Relaxed surfaces of MoTiN2 (Pmm2)

Miller indices refer to the conventional cell with roughly a = 2.9 Å, b = 2.8 Å, c = 5.0 Å. A slab's termination, or an adsorbate's site, needn't be the most stable one. Unless it was free, the lattice is the bulk crystal's, which may come from another functional.

A (101) slab (3 Mo, 6 N and 3 Ti atoms), relaxed in RPBE with the first 6 atoms held:
12
Lattice="2.789 0 0 0 5.7591 0 0 0 20.5342" pbc="T T F"
N 1.395 2.908 6.275
N 1.395 5.727 6.269
Ti 0 1.422 6.853
Mo 0 4.315 6.882
N 1.395 1.44 8.598
N 1.395 4.303 8.608
Mo 0 0.005 9.409
Ti 0 2.874 9.438
N 1.395 5.736 11.139
N 1.395 2.932 11.156
Mo 0 1.451 11.833
Ti 0 4.357 11.883

A (101) slab with CO added as an adsorbate (1 C, 6 Mo, 12 N, 1 O and 6 Ti atoms), relaxed in RPBE with the first 12 atoms held:
26
Lattice="5.5781 0 0 0 5.7591 0 0 0 20.5342" pbc="T T F"
N 1.395 2.908 6.275
N 4.184 2.908 6.275
N 1.395 5.727 6.269
N 4.184 5.727 6.269
Ti 0 1.422 6.853
Ti 2.789 1.422 6.853
Mo 0 4.315 6.882
Mo 2.789 4.315 6.882
N 1.395 1.44 8.598
N 4.184 1.44 8.598
N 1.395 4.303 8.608
N 4.184 4.303 8.608
Mo 2.791 0.004 9.423
Mo 5.576 0.004 9.423
Ti 2.792 2.875 9.414
Ti 5.576 2.875 9.414
N 1.395 2.972 10.951
N 4.185 2.91 11.135
N 1.396 0.007 11.17
N 4.185 5.708 11.272
Mo 0.026 1.493 11.883
Mo 2.767 1.493 11.883
Ti 0.023 4.302 11.907
Ti 2.769 4.302 11.906
C 1.396 2.682 13.054
O 1.396 3.908 13.535

A (101) slab with CO added as an adsorbate (1 C, 6 Mo, 12 N, 1 O and 6 Ti atoms), relaxed in RPBE with the first 12 atoms held:
26
Lattice="5.5781 0 0 0 5.7591 0 0 0 20.5342" pbc="T T F"
N 1.395 2.908 6.275
N 4.184 2.908 6.275
N 1.395 5.727 6.269
N 4.184 5.727 6.269
Ti 0 1.422 6.853
Ti 2.789 1.422 6.853
Mo 0 4.315 6.882
Mo 2.789 4.315 6.882
N 1.395 1.44 8.598
N 4.184 1.44 8.598
N 1.395 4.303 8.608
N 4.184 4.303 8.608
Mo 2.796 0.001 9.437
Mo 5.576 0.006 9.428
Ti 2.785 2.881 9.412
Ti 5.574 2.882 9.414
N 1.389 2.952 10.993
N 4.175 2.922 11.116
N 1.401 5.738 11.175
N 4.205 5.707 11.244
Mo 0.014 1.495 11.782
Mo 2.768 1.508 11.916
Ti 0.04 4.297 11.925
Ti 2.77 4.292 11.923
C 1.971 2.593 13.341
O 1.405 3.733 13.59

A (101) slab with CO added as an adsorbate (1 C, 6 Mo, 12 N, 1 O and 6 Ti atoms), relaxed in RPBE with the first 12 atoms held:
26
Lattice="5.5781 0 0 0 5.7591 0 0 0 20.5342" pbc="T T F"
N 1.395 2.908 6.275
N 4.184 2.908 6.275
N 1.395 5.727 6.269
N 4.184 5.727 6.269
Ti 0 1.422 6.853
Ti 2.789 1.422 6.853
Mo 0 4.315 6.882
Mo 2.789 4.315 6.882
N 1.395 1.44 8.598
N 4.184 1.44 8.598
N 1.395 4.303 8.608
N 4.184 4.303 8.608
Mo 0 0.012 9.407
Ti 0 2.884 9.433
Ti 2.789 2.875 9.433
Mo 2.789 5.753 9.413
N 1.393 2.949 11.12
N 4.185 2.949 11.12
N 1.398 5.739 11.157
N 4.18 5.739 11.156
Mo 0 1.479 11.814
Ti 0 4.386 11.84
Mo 2.789 1.475 11.939
Ti 2.789 4.297 11.88
C 2.799 2.14 13.821
O 2.806 2.507 14.941
